Relaxed structures from a DFT study of interstitial B at the 90° Shockley partial in Si (Fd-3m)

They can include metastable forms and reference structures, such as a clean host or a free molecule. Learned potentials proposed many of the starting structures, and made any amorphous part.

The defect in the dipole's cell (BSi576, charge +1), relaxed in r2SCAN:
577
Lattice="18.8433 -18.9121 -0.0004 21.0148 18.9121 -0.0003 0 0 15.3992" pbc="T T T"
Si 16.455 -12.987 0.039
Si 23.081 -12.994 0.045
Si 18.67 -12.203 0.036
Si 25.254 -12.163 0.041
Si 11.924 -9.854 0.027
Si 18.631 -9.844 -0.001
Si 7.474 -6.659 0.047
Si 9.703 -5.788 0.044
Si 30.717 3.325 0.045
Si 30.717 5.764 0.035
Si 32.943 6.655 0.038
Si 26.255 9.052 0.004
Si 28.494 9.853 0.029
Si 15.149 12.201 0.007
Si 21.752 12.211 0.027
Si 17.333 13.006 0.018
Si 23.967 12.997 0.041
Si 21.008 -16.152 0.092
Si 16.557 -15.347 0.074
Si 9.694 -3.372 0.066
Si 5.066 -2.748 0.1
Si 37.934 -0.393 0.144
Si 35.357 2.767 0.074
Si 8.65 2.898 0.129
Si 4.341 3.566 0.097
Si 17.239 15.358 0.059
Si 23.869 15.357 0.078
Si 19.417 16.164 0.07
Si 2.484 0.403 0.176
Si 35.665 0.41 0.172
Si 4.741 -0.393 0.252
Si 9.095 0.62 0.531
Si 30.843 -0.341 0.972
Si 11.363 0.631 1.428
Si 15.744 -0.394 1.7
Si 13.145 -3.473 1.826
Si 19.879 -3.545 1.849
Si 28.577 -2.958 1.842
Si 15.445 -2.74 1.827
Si 28.708 -0.626 1.763
Si 22.352 -0.388 1.818
Si 18.006 0.397 1.771
Si 24.586 0.412 1.809
Si 18.284 2.746 1.826
Si 11.778 2.913 1.787
Si 20.521 3.549 1.845
Si 13.992 3.598 1.809
Si 14.053 5.937 1.845
Si 21.935 -9.853 1.923
Si 15.288 -9.838 1.926
Si 28.519 -9.795 1.874
Si 17.52 -9.056 1.919
Si 24.129 -9.053 1.917
Si 30.733 -6.79 1.874
Si 17.548 -6.693 1.882
Si 24.135 -6.714 1.885
Si 26.337 -5.957 1.868
Si 13.081 -5.854 1.879
Si 19.779 -5.904 1.88
Si 32.861 -5.853 1.882
Si 26.369 -3.628 1.85
Si 32.749 -3.468 1.852
Si 22.11 -2.741 1.852
Si 24.947 2.752 1.864
Si 27.247 3.493 1.878
Si 20.63 5.908 1.874
Si 27.329 5.868 1.907
Si 16.256 6.712 1.864
Si 22.864 6.698 1.888
Si 9.687 6.8 1.866
Si 16.274 9.06 1.89
Si 22.898 9.061 1.917
Si 11.906 9.807 1.872
Si 25.129 9.845 1.931
Si 18.473 9.857 1.908
Si 18.435 12.212 1.938
Si 17.694 -16.141 2.004
Si 19.892 -15.35 2.008
Si 13.087 -13.012 1.97
Si 19.783 -12.996 1.966
Si 15.316 -12.209 1.959
Si 21.98 -12.205 1.963
Si 10.811 -9.028 1.953
Si 10.824 -6.622 1.957
Si 6.317 -5.888 1.975
Si 6.245 -3.515 2.011
Si 34.948 -2.749 1.971
Si 8.465 -2.649 2.025
Si 31.943 2.687 2.031
Si 5.442 2.768 2.032
Si 34.181 3.529 1.995
Si 7.57 3.661 2.041
Si 7.509 5.992 1.972
Si 29.594 6.614 1.952
Si 29.609 9.025 1.953
Si 25.106 12.216 1.96
Si 20.635 13.003 1.953
Si 20.531 15.359 1.99
Si 22.73 16.151 2.007
Si 1.406 -0.402 2.086
Si 34.615 -0.41 2.121
Si 39.007 0.411 2.067
Si 5.812 0.422 2.198
Si 8.09 -0.311 2.388
Si 32.363 0.373 2.481
Si 12.379 -0.302 3.424
Si 14.675 0.408 3.604
Si 12.024 -2.644 3.743
Si 19.059 -0.398 3.719
Si 25.622 -0.402 3.729
Si 27.859 0.35 3.689
Si 21.303 0.413 3.748
Si 14.999 2.752 3.727
Si 10.775 3.76 3.738
Si 18.632 -9.843 3.849
Si 25.22 -9.829 3.846
Si 20.846 -9.053 3.844
Si 27.417 -9.056 3.802
Si 14.164 -9.048 3.847
Si 14.191 -6.666 3.81
Si 20.868 -6.695 3.811
Si 27.412 -6.738 3.792
Si 29.632 -6.061 3.787
Si 16.445 -5.902 3.803
Si 23.08 -5.897 3.808
Si 29.629 -3.757 3.771
Si 16.541 -3.538 3.763
Si 23.169 -3.542 3.782
Si 18.8 -2.75 3.771
Si 25.385 -2.756 3.772
Si 28.355 2.677 3.804
Si 21.596 2.762 3.777
Si 17.222 3.542 3.754
Si 23.856 3.554 3.792
Si 17.323 5.9 3.783
Si 23.965 5.915 3.817
Si 10.781 6.065 3.777
Si 13.001 6.74 3.776
Si 19.54 6.698 3.803
Si 26.218 6.683 3.833
Si 13.001 9.059 3.793
Si 19.57 9.057 3.828
Si 21.786 9.847 3.845
Si 15.18 9.881 3.796
Si 15.135 12.233 3.801
Si 21.012 -16.152 3.938
Si 16.557 -15.345 3.922
Si 16.455 -12.986 3.888
Si 23.083 -12.993 3.894
Si 18.67 -12.202 3.885
Si 25.255 -12.161 3.89
Si 11.925 -9.848 3.878
Si 7.474 -6.657 3.894
Si 9.703 -5.787 3.893
Si 9.695 -3.371 3.914
Si 31.747 -2.847 3.894
Si 5.068 -2.75 3.947
Si 35.358 2.765 3.93
Si 30.703 3.384 3.924
Si 4.344 3.567 3.945
Si 30.707 5.8 3.898
Si 32.943 6.664 3.893
Si 26.252 9.06 3.857
Si 28.492 9.856 3.877
Si 21.753 12.207 3.872
Si 17.328 13.01 3.859
Si 23.969 12.994 3.889
Si 17.218 15.36 3.892
Si 23.872 15.354 3.924
Si 19.402 16.163 3.909
Si 37.939 -0.392 3.994
Si 2.489 0.403 4.013
Si 35.677 0.408 4.035
Si 8.65 2.898 3.978
Si 4.744 -0.394 4.094
Si 31.283 -0.594 4.387
Si 9.095 0.62 4.38
Si 11.362 0.631 5.276
Si 29.044 -0.609 5.412
Si 15.744 -0.393 5.562
Si 18.006 0.399 5.643
Si 11.777 2.913 5.637
Si 28.518 -9.801 5.722
Si 30.734 -6.793 5.713
Si 17.552 -6.69 5.733
Si 24.155 -6.697 5.734
Si 13.081 -5.85 5.73
Si 19.783 -5.9 5.732
Si 26.361 -5.93 5.714
Si 26.417 -3.592 5.692
Si 13.144 -3.47 5.678
Si 19.885 -3.541 5.702
Si 28.632 -2.903 5.675
Si 15.444 -2.738 5.681
Si 22.118 -2.737 5.705
Si 22.373 -0.386 5.676
Si 24.616 0.414 5.67
Si 18.283 2.749 5.682
Si 24.956 2.757 5.716
Si 27.255 3.505 5.735
Si 13.992 3.599 5.659
Si 20.521 3.55 5.708
Si 14.053 5.938 5.697
Si 20.63 5.909 5.73
Si 16.254 6.72 5.702
Si 22.864 6.698 5.749
Si 9.686 6.796 5.715
Si 16.271 9.07 5.718
Si 11.901 9.805 5.717
Si 17.706 -16.137 5.848
Si 13.093 -13.008 5.819
Si 19.79 -12.99 5.814
Si 15.321 -12.204 5.808
Si 21.986 -12.197 5.812
Si 15.292 -9.834 5.776
Si 21.944 -9.844 5.772
Si 17.523 -9.052 5.769
Si 10.812 -9.019 5.804
Si 24.139 -9.04 5.766
Si 10.824 -6.616 5.807
Si 32.91 -5.977 5.764
Si 6.317 -5.889 5.825
Si 32.857 -3.649 5.786
Si 34.986 -2.759 5.835
Si 34.184 3.532 5.844
Si 27.33 5.879 5.761
Si 7.508 5.991 5.821
Si 29.589 6.644 5.809
Si 29.606 9.045 5.806
Si 22.897 9.061 5.771
Si 25.129 9.843 5.789
Si 18.474 9.855 5.752
Si 18.437 12.208 5.777
Si 25.106 12.215 5.813
Si 20.636 13 5.797
Si 20.53 15.355 5.825
Si 22.73 16.149 5.85
Si 19.901 -15.345 5.854
Si 6.245 -3.516 5.86
Si 8.465 -2.649 5.874
Si 1.427 -0.401 5.928
Si 39.042 0.416 5.898
Si 31.959 2.668 5.864
Si 5.44 2.768 5.881
Si 7.568 3.66 5.89
Si 34.624 -0.412 5.986
Si 5.81 0.421 6.046
Si 8.089 -0.311 6.236
Si 32.342 0.327 6.183
Si 12.37 -0.302 7.274
Si 28.069 0.326 7.421
Si 25.77 -0.394 7.531
Si 14.661 0.409 7.454
Si 27.42 -9.054 7.65
Si 27.42 -6.735 7.637
Si 29.639 -6.062 7.63
Si 29.648 -3.759 7.605
Si 16.545 -3.534 7.613
Si 23.198 -3.528 7.627
Si 18.806 -2.746 7.623
Si 25.421 -2.736 7.611
Si 12.02 -2.644 7.593
Si 19.089 -0.395 7.582
Si 21.353 0.408 7.62
Si 28.404 2.673 7.638
Si 14.995 2.753 7.577
Si 21.612 2.76 7.634
Si 17.214 3.551 7.603
Si 10.774 3.758 7.588
Si 17.317 5.91 7.63
Si 10.779 6.063 7.628
Si 12.996 6.743 7.627
Si 12.998 9.064 7.645
Si 16.466 -12.978 7.735
Si 23.084 -12.991 7.743
Si 18.68 -12.195 7.734
Si 25.256 -12.159 7.74
Si 11.931 -9.837 7.727
Si 18.64 -9.835 7.698
Si 25.223 -9.826 7.694
Si 14.17 -9.039 7.697
Si 20.855 -9.045 7.693
Si 7.471 -6.653 7.748
Si 14.195 -6.66 7.66
Si 20.882 -6.686 7.659
Si 16.449 -5.897 7.653
Si 23.096 -5.885 7.655
Si 9.702 -5.785 7.744
Si 31.789 -2.915 7.731
Si 30.731 3.417 7.742
Si 23.876 3.543 7.655
Si 30.721 5.824 7.737
Si 23.972 5.907 7.675
Si 19.535 6.702 7.653
Si 26.227 6.67 7.698
Si 32.956 6.68 7.739
Si 19.567 9.06 7.677
Si 26.255 9.053 7.715
Si 15.199 9.828 7.659
Si 21.783 9.851 7.696
Si 28.491 9.861 7.734
Si 15.176 12.157 7.676
Si 21.751 12.211 7.721
Si 17.348 12.991 7.71
Si 23.967 12.996 7.739
Si 17.258 15.341 7.74
Si 21.012 -16.15 7.788
Si 16.576 -15.337 7.767
Si 9.692 -3.37 7.765
Si 5.066 -2.75 7.796
Si 38.005 -0.396 7.829
Si 35.773 0.42 7.833
Si 35.382 2.772 7.769
Si 8.647 2.897 7.828
Si 4.344 3.569 7.795
Si 23.869 15.356 7.772
Si 19.433 16.156 7.761
Si 4.746 -0.393 7.945
Si 2.493 0.405 7.864
Si 31.335 -0.647 8.099
Si 9.088 0.619 8.231
Si 11.356 0.63 9.129
Si 29.163 -0.608 9.251
Si 15.736 -0.392 9.404
Si 26.44 -3.582 9.534
Si 13.143 -3.47 9.527
Si 19.899 -3.534 9.547
Si 28.658 -2.885 9.506
Si 15.442 -2.737 9.529
Si 22.138 -2.731 9.549
Si 22.482 -0.39 9.531
Si 17.994 0.404 9.479
Si 24.793 0.384 9.533
Si 18.28 2.755 9.528
Si 11.774 2.911 9.488
Si 13.988 3.599 9.509
Si 14.051 5.937 9.547
Si 15.302 -9.822 9.625
Si 21.948 -9.84 9.623
Si 28.517 -9.799 9.572
Si 17.532 -9.044 9.618
Si 24.145 -9.034 9.615
Si 30.73 -6.782 9.569
Si 17.56 -6.682 9.581
Si 24.165 -6.69 9.582
Si 32.927 -6.022 9.609
Si 19.793 -5.894 9.579
Si 26.373 -5.92 9.559
Si 13.081 -5.85 9.58
Si 32.887 -3.705 9.612
Si 25.001 2.739 9.572
Si 27.305 3.453 9.596
Si 20.518 3.555 9.552
Si 27.352 5.844 9.617
Si 20.627 5.914 9.578
Si 16.256 6.707 9.564
Si 22.861 6.701 9.595
Si 9.685 6.797 9.565
Si 16.279 9.05 9.589
Si 22.895 9.065 9.62
Si 11.898 9.812 9.571
Si 25.127 9.847 9.638
Si 18.477 9.85 9.607
Si 18.445 12.202 9.635
Si 17.707 -16.136 9.701
Si 19.902 -15.343 9.706
Si 13.114 -12.983 9.665
Si 19.792 -12.988 9.665
Si 15.337 -12.188 9.656
Si 21.989 -12.194 9.662
Si 10.814 -9.019 9.654
Si 10.824 -6.616 9.657
Si 6.315 -5.886 9.678
Si 6.241 -3.514 9.712
Si 35.01 -2.786 9.671
Si 8.462 -2.649 9.726
Si 32.561 0.431 9.687
Si 31.999 2.739 9.67
Si 5.439 2.768 9.732
Si 34.222 3.565 9.684
Si 7.568 3.66 9.741
Si 7.507 5.992 9.671
Si 29.601 6.637 9.66
Si 29.61 9.04 9.658
Si 25.103 12.218 9.663
Si 20.641 13 9.652
Si 20.542 15.355 9.686
Si 22.737 16.151 9.705
Si 1.434 -0.399 9.783
Si 34.774 -0.426 9.778
Si 39.052 0.418 9.758
Si 5.805 0.421 9.9
Si 8.084 -0.311 10.089
Si 12.369 -0.303 11.124
Si 14.662 0.409 11.302
Si 12.02 -2.644 11.444
Si 19.082 -0.395 11.403
Si 25.945 -0.43 11.441
Si 28.394 0.237 11.438
Si 21.342 0.408 11.42
Si 14.994 2.752 11.427
Si 10.772 3.758 11.438
Si 18.64 -9.835 11.548
Si 25.23 -9.816 11.545
Si 14.172 -9.039 11.546
Si 20.854 -9.045 11.542
Si 27.429 -9.036 11.5
Si 14.196 -6.66 11.509
Si 20.884 -6.686 11.507
Si 27.432 -6.71 11.489
Si 29.653 -6.005 11.487
Si 16.45 -5.897 11.5
Si 23.1 -5.885 11.503
Si 29.634 -3.683 11.479
Si 16.546 -3.534 11.459
Si 23.202 -3.527 11.47
Si 31.834 -2.923 11.535
Si 18.807 -2.745 11.463
Si 25.433 -2.746 11.459
Si 28.472 2.628 11.514
Si 21.612 2.76 11.47
Si 17.215 3.547 11.456
Si 23.878 3.543 11.485
Si 17.319 5.904 11.489
Si 23.973 5.907 11.514
Si 10.778 6.063 11.478
Si 12.996 6.741 11.476
Si 19.535 6.702 11.505
Si 26.229 6.668 11.532
Si 12.998 9.062 11.494
Si 19.568 9.06 11.533
Si 15.196 9.831 11.52
Si 21.783 9.851 11.548
Si 15.171 12.163 11.545
Si 21.012 -16.149 11.641
Si 16.571 -15.338 11.62
Si 16.465 -12.979 11.587
Si 23.087 -12.987 11.594
Si 18.679 -12.195 11.585
Si 25.26 -12.152 11.59
Si 11.935 -9.836 11.577
Si 7.472 -6.656 11.598
Si 9.702 -5.787 11.594
Si 9.691 -3.371 11.616
Si 5.066 -2.748 11.65
Si 31.963 -0.616 11.582
Si 35.376 2.774 11.622
Si 30.77 3.4 11.599
Si 4.345 3.571 11.647
Si 30.741 5.811 11.583
Si 32.965 6.681 11.588
Si 26.256 9.052 11.557
Si 28.493 9.856 11.583
Si 21.752 12.211 11.577
Si 17.347 12.989 11.564
Si 23.967 12.998 11.592
Si 17.258 15.338 11.596
Si 23.87 15.358 11.628
Si 19.429 16.161 11.614
Si 37.994 -0.389 11.684
Si 2.487 0.405 11.725
Si 35.759 0.422 11.71
Si 8.646 2.897 11.678
Si 4.741 -0.392 11.802
Si 9.089 0.619 12.081
Si 11.357 0.63 12.978
Si 15.742 -0.394 13.249
Si 22.422 -0.391 13.33
Si 18.004 0.399 13.319
Si 24.696 0.39 13.296
Si 11.775 2.912 13.338
Si 28.516 -9.797 13.422
Si 30.722 -6.78 13.418
Si 17.554 -6.689 13.43
Si 24.146 -6.709 13.434
Si 13.081 -5.852 13.429
Si 19.786 -5.9 13.426
Si 26.349 -5.949 13.417
Si 26.376 -3.621 13.394
Si 13.144 -3.471 13.376
Si 19.892 -3.54 13.391
Si 28.576 -2.948 13.417
Si 15.444 -2.739 13.377
Si 22.128 -2.738 13.39
Si 18.283 2.748 13.376
Si 24.985 2.739 13.4
Si 27.292 3.464 13.415
Si 13.989 3.599 13.359
Si 20.521 3.551 13.395
Si 27.346 5.849 13.45
Si 14.051 5.938 13.397
Si 20.629 5.91 13.425
Si 16.254 6.713 13.419
Si 22.863 6.698 13.44
Si 9.685 6.799 13.414
Si 11.897 9.814 13.416
Si 13.096 -13.01 13.517
Si 19.786 -12.993 13.516
Si 15.323 -12.205 13.507
Si 21.983 -12.201 13.513
Si 15.293 -9.835 13.475
Si 21.94 -9.85 13.472
Si 17.524 -9.052 13.468
Si 10.813 -9.024 13.504
Si 24.135 -9.048 13.466
Si 10.824 -6.619 13.507
Si 32.905 -5.988 13.467
Si 6.316 -5.887 13.528
Si 32.87 -3.658 13.49
Si 35.004 -2.777 13.523
Si 31.981 2.643 13.531
Si 34.191 3.53 13.538
Si 7.507 5.992 13.521
Si 29.603 6.618 13.504
Si 29.612 9.028 13.506
Si 16.274 9.059 13.45
Si 22.897 9.062 13.469
Si 25.129 9.845 13.483
Si 18.474 9.855 13.461
Si 18.439 12.208 13.493
Si 25.105 12.216 13.512
Si 20.637 13.003 13.505
Si 20.533 15.359 13.541
Si 17.699 -16.139 13.555
Si 19.896 -15.348 13.558
Si 6.243 -3.515 13.563
Si 8.463 -2.648 13.576
Si 29.173 -0.708 13.57
Si 1.416 -0.399 13.643
Si 34.686 -0.431 13.612
Si 32.412 0.288 13.603
Si 39.025 0.414 13.625
Si 5.44 2.769 13.583
Si 7.568 3.661 13.591
Si 22.731 16.152 13.558
Si 5.807 0.422 13.751
Si 8.086 -0.311 13.94
B 31.013 -0.777 14.52
Si 12.374 -0.303 14.972
Si 14.668 0.407 15.149
Si 31.639 -2.71 15.241
Si 19.08 -0.399 15.249
Si 27.838 0.306 15.219
Si 27.407 -6.741 15.344
Si 16.446 -5.902 15.35
Si 29.601 -3.781 15.325
Si 16.545 -3.538 15.308
Si 23.165 -3.546 15.328
Si 18.806 -2.75 15.312
Si 25.378 -2.764 15.319
Si 12.022 -2.645 15.293
Si 25.607 -0.412 15.274
Si 21.338 0.406 15.263
Si 14.997 2.751 15.275
Si 21.608 2.758 15.316
Si 17.218 3.543 15.303
Si 23.871 3.542 15.325
Si 10.775 3.761 15.288
Si 17.322 5.901 15.337
Si 10.779 6.067 15.327
Si 12.997 6.745 15.325
Si 12.997 9.067 15.342
Si 25.218 -9.831 15.396
Si 14.164 -9.051 15.396
Si 20.845 -9.054 15.392
Si 27.415 -9.058 15.352
Si 14.192 -6.668 15.358
Si 20.867 -6.697 15.358
Si 29.63 -6.077 15.353
Si 23.079 -5.9 15.354
Si 28.357 2.634 15.363
Si 23.972 5.906 15.359
Si 19.537 6.7 15.352
Si 26.227 6.67 15.374
Si 19.569 9.059 15.382
Si 15.187 9.859 15.375
Si 21.784 9.85 15.395
